Computed properties of Ti2MoSn (Cmcm)

This crystal was modelled from Ti2TaSn (Cmcm; itself a constructed crystal) by replacing Ta by Mo.

How was it computed?
r2SCAN: meta-GGA DFT, gave the structure
HSE06: hybrid DFT, relaxed for itself
PBEsol: plane-wave DFT, relaxed for itself
PET-OMat-S: machine-learned potential, relaxed for itself

Computing times, on virtual CPUs of a shared AMD EPYC server
Method | k-points | One run
r2SCAN | 7×7×7 | 39 s on 1 CPU
PBEsol | 7×7×7 | 43 s on 1 CPU
r2SCAN+SOC | 7×7×7 | 96 s on 2 CPUs
HSE06 | 6×6×6 | 72 s on 4 CPUs
PET-OMat-S | n/a | under 1 s on 1 CPU
PBEsol+DMFT (w2dynamics) | 8×6×6 | not given
One run is the wall time to compute the 8-atom cell from scratch, at fixed geometry with those k-points, plus any analysis of its bands, orbitals and charges, which differs between methods. DMFT's k-points and times are for primitive cells, which can have fewer atoms, and one run covers its bands and all the iterations of its loop.

HSE06 tends to make a metal's bands too wide and its moments too large, so a GGA is often nearer to measurement. The density of states is a broadened average over interpolated bands, and can be 20% or more from the value at the Fermi level itself.

What does the calculation predict?
Property | Method and value
Formation energy (eV/atom) | r2SCAN gives −0.382, HSE06 gives −0.402, PBEsol gives −0.389, PET-OMat-S gives −0.327
Volume per atom (Å³) | r2SCAN gives 17.14, HSE06 gives 16.94, PBEsol gives 16.72, PET-OMat-S gives 17.35
Bulk modulus (GPa) | PBEsol gives 154, PET-OMat-S gives 134
Density of states at E_F (states/eV per atom) | r2SCAN gives 0.39, HSE06 gives 0.25, PBEsol gives 0.46
Shear modulus (GPa) | PBEsol gives 73, PET-OMat-S gives 60
Debye temperature from elasticity (K) | PBEsol gives 399, PET-OMat-S gives 366

It has no band gap in r2SCAN, and the states at the Fermi level are mainly Ti d. It has none in HSE06 either. Dynamical mean-field theory (PBEsol+DMFT in w2dynamics; U = 3.2 eV and J = 0.53 eV on Mo d; U = 3.7 eV and J = 0.57 eV on Ti d) describes the paramagnet at 600 K. Such results depend on U and J. The paramagnet is a Fermi liquid. It has a mass enhancement of 1.2 and no large unscreened d moment.

What is known of its stability?
At 0 K, r2SCAN finds no imaginary vibration in a supercell of 96 atoms.

Where are the atoms?
The crystal is orthorhombic (Cmcm). Its primitive cell in extended XYZ format, in Å:
8
Lattice="3.132 -4.7572 0 3.132 4.7572 0 0 0 4.6003" pbc="T T T"
Ti 1.623 1.013 3.45
Ti 4.642 -1.013 1.15
Ti 1.623 -1.013 1.15
Ti 4.642 1.013 3.45
Sn 3.132 3.326 3.45
Sn 3.132 -3.326 1.15
Mo 3.132 -1.235 3.45
Mo 3.132 1.235 1.15